Relaxed structures: amorphous Si6Se72Te22

A learned potential made each cell by melting and quenching, and DFT then relaxed it at 0 K.

A cell of the glass, with its volume free (72 Se, 6 Si and 22 Te atoms), relaxed in r2SCAN+rVV10:
100
Lattice="14.7536 0 0 0 14.7536 0 0 0 14.7536" pbc="T T T"
Te 1.42 14.047 0.01
Se 0.249 7.024 0.414
Te 10.736 3.466 0.452
Se 11.027 7.087 0.625
Se 2.685 10.177 0.588
Se 3.918 13.401 0.614
Se 4.437 2.829 0.882
Se 7.512 13.228 0.907
Te 1.848 5.135 0.967
Se 10.24 1.064 1.167
Te 12.724 14.44 1.288
Se 0.961 8.914 1.608
Te 4.877 9.48 1.651
Se 13.972 1.795 1.848
Se 8.032 6.454 1.843
Se 0.296 12.956 1.921
Se 11.939 8.455 2.223
Se 5.745 6.03 2.416
Se 9.406 12.835 2.432
Se 11.533 4.459 2.61
Se 5.623 3.694 2.679
Se 9.85 9.394 2.944
Se 8.428 1.579 3.615
Se 4.391 10.707 3.89
Se 13.318 2.117 4.103
Si 8.572 14.087 4.123
Se 0.936 10.52 4.414
Te 9.613 4.635 4.549
Se 14.208 5.263 4.492
Se 2.75 6.932 4.546
Se 6.378 13.581 4.557
Se 6.516 11.192 4.703
Te 11.659 12.244 4.762
Se 1.516 14.659 4.81
Se 2.929 3.508 4.859
Se 13.841 7.551 5.095
Se 10.48 9.973 5.082
Se 13.96 0.139 5.209
Si 1.178 8.419 5.293
Se 6.769 2.058 5.357
Si 1.526 5.188 5.477
Se 10.583 6.592 5.531
Se 6.41 5.475 5.697
Se 9.973 13.771 5.928
Te 5.689 7.901 6.115
Se 10.582 2.956 6.303
Te 2.579 1.546 6.464
Si 1.525 11.079 6.562
Se 3.342 12.482 6.685
Se 7.733 1.158 7.326
Se 7.894 8.503 7.28
Se 1.851 9 7.413
Se 12.876 10.564 7.467
Se 14.609 12.239 7.618
Se 0.861 5.326 7.652
Se 11.427 4.643 7.774
Se 7.209 4.817 7.88
Se 4.832 11.037 7.873
Se 6.305 14.165 8.029
Se 13.344 8.614 8.637
Se 2.876 5.563 8.801
Si 7.32 6.913 8.804
Se 3.546 3.284 9.199
Se 11.76 13.864 9.359
Te 1.358 2.038 9.587
Se 11.675 3.107 9.564
Se 9.482 10.874 9.586
Se 5.351 7.449 9.834
Se 3.511 10.533 9.757
Se 5.423 0.454 10.022
Se 7.294 11.361 10.284
Se 3.3 14.149 10.292
Se 8.673 0.817 10.427
Te 9.282 3.258 10.608
Se 12.243 6.025 10.692
Se 8.698 6.925 10.662
Se 13.518 14.514 10.717
Te 0.483 12.554 10.814
Te 12.03 8.528 10.917
Se 10.952 12.18 10.879
Se 1.059 8.169 11.008
Se 4.129 12.141 11.349
Si 6.779 7.85 11.551
Te 0.091 5.36 11.854
Se 6.221 3.239 11.978
Se 1.261 1.715 12.137
Se 6.957 10.042 12.238
Te 2.953 7.789 12.611
Se 13.797 9.293 12.625
Te 9.498 0.728 12.914
Se 14.204 3.045 12.896
Te 2.792 5.065 13.047
Se 0.383 12.102 13.296
Se 6.087 6.992 13.541
Te 5.282 14.345 13.475
Te 8.969 12.843 13.614
Te 10.017 8.901 13.758
Se 11.892 10.549 13.821
Te 6.593 2.147 14.117
Te 8.039 5.344 14.285

A cell of the glass, with its volume free (72 Se, 6 Si and 22 Te atoms), relaxed in r2SCAN+rVV10:
100
Lattice="14.8462 0 0 0 14.8462 0 0 0 14.8462" pbc="T T T"
Te 9.053 11.27 0.116
Se 10.148 14.825 0.178
Se 4.003 7.403 0.657
Se 12.341 8.341 0.78
Se 2.638 11.246 0.939
Se 6.818 5.511 1
Te 1.844 8.921 0.971
Se 13.856 6.616 1.435
Si 4.181 0.742 1.551
Se 0.75 1.455 1.722
Se 8.18 2.749 2.084
Te 5.572 10.948 2.083
Se 4.333 2.934 2.196
Te 7.784 7.61 2.223
Se 14.063 12.582 2.159
Se 2.289 14.533 2.251
Se 12.589 14.405 2.52
Se 9.439 12.088 2.605
Se 5.97 14.65 2.626
Se 11.036 4.561 2.889
Si 6.254 2.031 3.085
Se 9.301 0.949 3.194
Si 12.807 5.941 3.329
Se 13.287 10.695 3.26
Se 14.094 1.081 3.492
Se 7.79 10.641 3.493
Se 2.183 9.081 3.583
Se 14.308 4.701 4.534
Se 8.055 6.361 4.459
Se 11.759 7.577 4.546
Si 10.263 5.834 4.611
Se 2.44 7.002 4.573
Se 4.112 12.294 4.821
Se 9.984 1.808 5.302
Se 6.174 2.67 5.255
Te 5.628 8.8 5.385
Se 14.302 10.789 5.389
Se 1.76 1.939 5.746
Se 0.428 6.525 5.659
Se 7.5 14.043 5.9
Si 7.878 1.453 6.161
Se 3.764 10.352 6.208
Se 4.246 14.1 6.259
Se 11.594 13.215 6.357
Se 1.924 14.561 6.543
Se 13.351 14.691 6.545
Se 10.511 4.736 6.613
Se 12.466 11.055 6.805
Se 6.91 8.423 7.595
Se 4.503 5.262 7.761
Te 1.592 3.185 7.946
Te 6.93 5.826 7.905
Se 10.119 6.713 7.991
Se 7.739 2.307 8.265
Se 13.91 3.194 8.325
Se 8.058 13.724 8.261
Se 0.857 8.573 8.41
Te 10.318 1.85 8.74
Se 7.747 11.503 8.719
Se 9.851 10.436 8.858
Se 1.56 12.26 8.879
Te 13.323 0.802 9.005
Te 4.602 9.355 9.278
Se 13.767 7.732 9.37
Se 4.756 13.417 9.527
Se 9.6 5.593 9.97
Te 3.27 6.244 9.995
Te 1.786 10.049 10.367
Se 13.049 11.5 10.382
Si 2.666 13.454 10.497
Se 9.807 0.194 10.618
Se 2.04 0.806 10.747
Te 5.436 2.929 11.032
Se 5.305 7.583 10.953
Se 11.706 5.774 11.119
Te 14.783 6.097 11.118
Se 3.02 4.026 11.217
Te 10.564 11.117 11.317
Se 13.924 13.342 11.413
Se 6.135 13.768 11.405
Te 8.046 1.496 12.125
Se 1.758 7.535 12.093
Se 12.114 1.546 12.187
Se 11.246 7.858 12.159
Se 7.829 10.306 12.258
Se 2.825 12.278 12.461
Se 6.014 11.781 12.674
Se 14.052 2.686 13.013
Te 9.56 3.715 13.029
Te 1.162 1.095 13.193
Te 7.577 5.59 13.404
Se 14.307 10.118 13.462
Se 11.899 14.363 13.487
Te 0.318 12.344 13.618
Te 5.57 2.813 13.76
Se 4.36 0.493 14.135
Se 8.331 13.684 14.107
Se 11.45 11.266 14.271
Se 10.605 7.374 14.389
Te 5.684 9.158 14.771

A cell of the glass, with its volume free (72 Se, 6 Si and 22 Te atoms), relaxed in r2SCAN+rVV10:
100
Lattice="14.6191 0 0 0 14.6191 0 0 0 14.6191" pbc="T T T"
Te 3.58 2.079 0.091
Se 7.048 7.815 0.138
Se 9.459 7.809 0.219
Se 7.44 14.594 0.227
Se 4.001 12.714 0.601
Te 9.343 10.262 0.771
Se 12.051 3.357 0.896
Se 3.44 5.708 0.924
Se 11.083 14.43 0.916
Se 14.03 1.962 0.967
Se 7.663 2.87 1.429
Se 3.305 7.979 1.435
Se 9.161 4.663 1.483
Se 13.363 9.386 1.683
Se 9.019 13.579 1.763
Te 1.007 10.578 1.858
Se 1.652 4.939 2.319
Se 0.178 12.933 2.493
Te 12.303 6.118 2.719
Se 5.84 10.636 2.704
Se 13.532 1.149 3.111
Se 2.639 1.228 3.397
Te 8.564 1.647 3.516
Se 4.333 2.849 3.506
Se 7.171 8.659 3.478
Te 4.76 14.095 3.635
Se 11.125 11.55 3.698
Si 12.606 9.793 3.814
Se 6.972 12.337 3.81
Te 8.806 5.647 3.867
Se 3.636 7.819 3.866
Si 2.46 5.898 4.26
Se 11.958 4.269 4.457
Se 11.6 7.903 4.543
Se 3.429 12.002 4.514
Te 14.223 3.076 4.659
Si 14.607 12.565 4.763
Se 7.642 3.588 4.897
Se 0.392 6.34 5.22
Se 8.523 9.515 5.171
Se 3.789 4.304 5.315
Se 14.269 10.348 5.285
Si 11.308 12.455 5.802
Se 1.883 13.114 5.902
Se 13.124 13.897 5.866
Se 5.577 0.412 5.995
Se 9.457 13.706 5.99
Se 6.608 6.451 6.189
Se 3.627 7.163 6.785
Si 7.233 8.573 6.795
Se 11.053 2.379 7.013
Se 5.314 9.822 7.002
Te 1.233 7.692 7.243
Se 11.59 10.821 7.438
Se 4.841 13.441 7.535
Se 9.781 4.219 7.637
Se 1.406 4.107 7.718
Se 6.51 11.806 7.824
Se 7.066 2.023 8.269
Te 9.917 0.435 8.353
Te 2.116 1.656 8.45
Se 5.28 3.63 8.494
Se 6.574 5.564 8.533
Se 13.888 4.253 8.6
Se 8.518 7.997 8.577
Se 2.88 10.743 8.888
Se 9.856 11.582 8.924
Te 11.861 7.18 8.971
Se 13.264 0.794 9.644
Se 10.714 4.861 9.711
Se 3.052 5.768 9.769
Se 1.977 12.639 9.908
Si 9.235 9.668 9.988
Te 5.105 10.071 10.271
Te 6.187 0.663 10.36
Se 0.793 1.497 10.537
Se 9.72 2.272 10.579
Te 14.13 6.02 10.584
Se 7.777 13.479 10.685
Se 14.543 11.875 10.767
Se 11.032 8.557 10.953
Se 4.426 7.242 11.098
Se 6.502 6.233 11.486
Se 1.823 5.06 11.64
Se 7.845 10.163 11.632
Te 12.496 14.293 11.739
Se 6.71 2.437 12.188
Se 10.756 1.538 12.533
Se 4.437 3.038 12.5
Se 4.263 10.468 12.564
Te 1.795 9.012 12.73
Se 13.877 7.988 12.926
Te 12.504 4.127 13.1
Te 0.501 11.377 13.257
Se 10.297 11.533 13.354
Te 6.101 12.819 13.674
Se 6.342 5.833 13.837
Te 2.42 14.301 13.967
Te 14.352 5.939 14.301
Se 12.074 12.49 14.577

A cell of the glass, with its volume free (72 Se, 6 Si and 22 Te atoms), relaxed in r2SCAN+rVV10:
100
Lattice="14.8318 0 0 0 14.8318 0 0 0 14.8318" pbc="T T T"
Te 8.348 4.007 0.026
Se 5.097 11.219 0.179
Se 0.47 8.208 0.355
Se 13.203 2.532 0.636
Se 5.153 5.57 0.635
Te 9.7 9.836 0.649
Se 11.946 13.244 0.655
Se 3.678 9.645 1.184
Te 9.692 5.982 1.275
Se 8.887 14.418 1.275
Se 2.758 13.261 1.642
Se 4.655 2.024 1.686
Se 12.105 9.475 1.8
Te 0.472 2.866 1.86
Te 13.766 11.983 1.939
Se 14.718 5.371 2.209
Se 8.103 12.387 2.237
Te 5.05 14.383 2.204
Se 11.491 2.568 2.514
Te 6.272 8.777 2.735
Se 0.194 14.269 2.671
Se 5.221 6.447 2.809
Se 7.937 0.946 2.913
Se 1.986 5.998 3.085
Te 2.989 11.382 3.391
Se 5.142 3.042 3.751
Te 12.748 14.584 3.881
Se 8.193 7.999 4.279
Se 12.791 2.276 4.393
Se 13.863 7.612 4.388
Si 8.786 12.731 4.407
Se 11.528 7.699 4.5
Se 9.214 0.139 4.762
Se 3.161 2.613 4.93
Se 9.195 3.894 4.853
Se 10.668 11.516 4.86
Se 14.347 9.752 5.336
Te 2.04 4.936 5.456
Se 6.984 11.866 5.498
Se 2.549 13.106 5.5
Se 11.089 4.482 6.076
Se 3.25 9.438 6.174
Se 13.686 13.676 6.167
Se 5.528 6.35 6.309
Se 6.997 8.199 6.284
Se 7.651 2.991 6.42
Se 10.918 6.777 6.578
Si 1.069 9.168 6.913
Si 2.806 11.536 7.075
Si 10.232 11.537 7.095
Te 0.841 1.557 7.274
Se 8.001 11.129 7.542
Se 0.641 7.104 7.695
Te 12.315 0.099 7.86
Se 11.613 9.992 8.035
Se 10.073 13.587 8.045
Te 6.873 5.048 8.069
Te 2.823 3.229 8.173
Se 4.483 12.524 8.307
Se 0.988 10.939 8.357
Te 9.255 2.058 8.634
Se 1.264 14.316 8.685
Se 2.883 6.948 8.897
Se 10.212 4.35 9.278
Se 5.775 7.159 9.576
Te 6.032 1.176 9.742
Se 10.029 9.555 9.798
Se 1.339 3.823 10.18
Se 4.053 11.935 10.544
Se 3.746 0.568 10.69
Te 5.68 3.91 10.737
Se 5.446 10.041 10.725
Te 14.541 14.594 10.719
Se 10.584 0.96 10.818
Se 14.487 8.399 10.778
Se 2.326 5.883 10.879
Se 9.487 4.55 11.52
Se 12.658 7.089 11.547
Se 7.476 0.226 11.79
Se 5.996 6.58 11.848
Se 10.988 10.111 11.82
Se 13.067 3.191 11.916
Si 10.831 2.797 12.129
Se 14.519 10.339 12.09
Se 7.251 10.709 12.096
Se 10.419 12.42 12.192
Si 4.366 1.041 12.845
Te 3.882 8.049 12.78
Te 1.282 13.782 12.809
Se 12.372 13.254 13.14
Se 5.391 3.028 13.201
Te 13.266 5.317 13.329
Se 5.883 14.203 13.293
Te 1.622 10.143 13.8
Se 2.407 0.974 13.998
Se 9.854 7.694 14.151
Se 6.824 9.745 14.222
Se 10.158 2.234 14.275
Se 3.138 6.168 14.395
Se 13.057 8.39 14.718

A cell of the glass, with its volume free (72 Se, 6 Si and 22 Te atoms), relaxed in r2SCAN+rVV10:
100
Lattice="14.7434 0 0 0 14.7434 0 0 0 14.7434" pbc="T T T"
Te 9.604 13.074 0.16
Se 2.245 9.15 0.279
Se 1.143 2.308 0.443
Te 11.977 1.386 0.544
Se 6.417 4.086 0.654
Se 14.355 12.588 0.837
Se 9.473 1.663 1.047
Si 2.999 3.458 1.192
Si 0.13 4.187 1.246
Se 5.161 13.466 1.162
Se 5.945 10.013 1.285
Se 10.234 5.981 1.523
Si 12.485 5.763 1.606
Se 1.951 5.303 2.065
Te 4.812 7.868 2.052
Se 9.85 9.639 2.069
Se 6.841 0.126 2.204
Se 12.489 12.839 2.285
Te 1.537 12.02 2.377
Se 8.292 13.06 2.388
Se 13.111 7.734 2.543
Se 12.641 0.396 2.794
Se 4.202 2.313 2.767
Se 5.541 4.302 2.813
Se 9.269 3.109 2.938
Se 13.273 3.983 2.878
Si 10.836 7.756 2.91
Se 2.021 14.468 3.156
Se 6.904 7.246 3.413
Se 4.318 11.534 4.278
Te 10.88 11.365 4.603
Se 9.169 1.474 4.716
Te 0.791 2.425 5.035
Se 10.278 7.601 5.038
Te 3.835 13.926 4.972
Se 6.252 8.046 5.535
Se 2.75 10.257 5.549
Te 8.768 5.106 5.558
Se 11.168 2.051 5.742
Se 8.743 10.511 5.782
Se 7.417 12.414 5.828
Se 14.426 4.655 5.851
Se 3.002 2.471 6.156
Se 4.531 6.598 6.219
Te 6.645 3.261 6.294
Se 11.266 13.202 6.375
Te 0.059 14.235 6.452
Se 10.555 4.039 6.977
Te 8.578 14.118 7.419
Se 13.623 8.457 7.514
Se 14.589 11.929 7.583
Se 5.468 5.031 7.72
Te 3.829 9.819 7.775
Te 5.933 0.259 7.977
Se 0.194 4.609 8.117
Se 0.16 0.934 8.511
Se 1.731 6.364 8.491
Te 8.179 8.023 8.525
Se 11.624 9.122 8.541
Te 12.28 12.26 8.609
Te 2.696 1.323 8.651
Se 10.451 6.957 8.736
Se 3.301 12.075 8.906
Si 0.127 7.768 9.306
Se 5.367 12.98 9.524
Se 10.096 2.177 9.93
Te 11.949 3.914 10.344
Se 6.127 2.873 10.473
Se 1.307 9.239 10.636
Se 5.107 6.589 10.836
Se 2.57 2.762 10.856
Se 13.489 6.88 10.905
Te 8.018 9.02 11.079
Se 9.726 10.947 11.144
Se 0.368 3.249 11.209
Se 0.85 12.692 11.216
Se 8.538 12.99 11.27
Se 6.695 4.962 11.465
Se 10.185 5.304 11.577
Se 13.422 11.641 11.679
Te 13.595 1.068 11.937
Se 6.489 1.12 12.072
Si 0.396 7.82 12.214
Te 9.785 1.481 12.342
Se 4.88 10.664 12.447
Se 4.532 14.546 12.392
Se 0.847 14.427 12.72
Se 1.794 6.099 12.777
Se 12.268 13.297 12.763
Te 3.913 7.494 12.933
Se 9.824 3.896 13.416
Se 7.502 13.004 13.371
Se 11.884 8.294 13.576
Se 6.579 9.527 13.848
Se 14.248 8.95 13.996
Se 4.37 4.012 14.164
Te 3.168 11.34 14.194
Se 13.56 5.2 14.413
Se 3.828 0.137 14.631
Se 10.855 10.082 14.585

A cell of the glass, with its volume free (72 Se, 6 Si and 22 Te atoms), relaxed in r2SCAN+rVV10:
100
Lattice="14.6807 0 0 0 14.6807 0 0 0 14.6807" pbc="T T T"
Te 11.734 12.59 0.38
Se 11.208 8.909 0.463
Se 5.98 4.189 0.565
Te 8.495 0.2 0.732
Se 1.023 3.599 0.773
Se 13.541 14.433 0.807
Te 9.494 6.364 1.124
Se 6.341 10.387 1.074
Se 9.836 2.137 1.276
Se 4.164 9.668 1.392
Se 2.12 1.674 1.635
Te 0.57 10.235 1.706
Se 11.604 5.111 1.756
Se 7.727 4.478 2.304
Se 6.293 0.804 2.359
Te 2.84 6.178 2.437
Se 5.114 7.419 2.653
Se 1.626 12.326 2.681
Se 5.566 13.283 2.679
Te 14.21 13.709 3.137
Te 7.937 9.156 3.3
Se 0.429 8.818 3.83
Se 11.512 10.325 3.773
Se 6.399 5.575 3.872
Se 11.81 6.192 3.894
Se 9.218 13.176 3.859
Se 1.82 1.648 3.992
Se 12.487 1.997 4.315
Si 7.025 12.703 4.334
Se 13.961 5.476 4.476
Te 3.824 3.087 4.678
Se 8.704 2.252 4.901
Se 2.749 5.396 4.854
Si 13.43 9.893 4.93
Se 6.569 10.557 4.952
Se 9.094 7.855 5.352
Si 8.774 0.051 5.495
Si 13.238 3.673 5.665
Si 10.699 9.395 5.721
Si 10.772 2.107 5.834
Se 13.873 11.962 5.833
Se 3.493 9.909 6.052
Se 6.739 14.027 6.178
Se 12.647 8.482 6.564
Se 0.374 3.031 6.902
Se 10.52 0.126 6.98
Se 11.388 3.955 7.008
Se 1.477 9.285 7.134
Se 10.042 11.039 7.217
Se 5.984 2.632 7.739
Se 0.584 11.35 7.692
Se 4.648 10.712 7.937
Se 4.638 5.916 8.087
Se 4.367 13.023 8.136
Te 0.63 5.152 8.329
Se 7.245 8.372 8.368
Se 8.464 6.206 8.617
Se 13.611 14.102 8.813
Te 1.407 0.42 8.916
Te 3.827 3.597 8.872
Se 10.179 9.618 9.093
Te 7.881 2.483 9.476
Te 3.364 7.57 9.547
Se 6.967 0.003 9.589
Te 12.109 6.389 9.611
Te 12.554 10.469 9.798
Se 2.928 13.31 10.002
Se 14.292 8.519 10.227
Se 8.413 13.072 10.338
Te 11.078 1.833 10.363
Se 13.891 4.633 10.369
Se 7.001 9.184 10.492
Se 1.446 10.158 10.519
Se 1.166 1.969 10.826
Se 12.499 14.371 10.834
Se 8.488 5.774 10.852
Te 5.364 3.653 11.363
Te 5.048 7.836 11.675
Te 10.651 7.068 11.783
Se 5.44 11.768 12.158
Se 12.194 11.177 12.259
Se 7.704 12.499 12.539
Se 1.184 14.064 12.543
Se 1.214 6.702 12.736
Se 2.201 10.388 12.712
Se 10.817 2.548 12.781
Se 3.579 3.895 13.197
Te 3.528 0.344 13.283
Se 7.131 1.136 13.284
Se 12.514 4.172 13.291
Te 13.053 8.764 13.291
Se 10.359 13.879 13.416
Se 14.404 2.726 13.624
Se 7.482 3.424 13.598
Se 3.259 6.235 13.731
Se 0.844 12.045 13.687
Se 9.461 9.905 13.768
Se 4.541 12.882 14.047
Te 7.376 8.518 14.197
Se 14.273 6.386 14.428
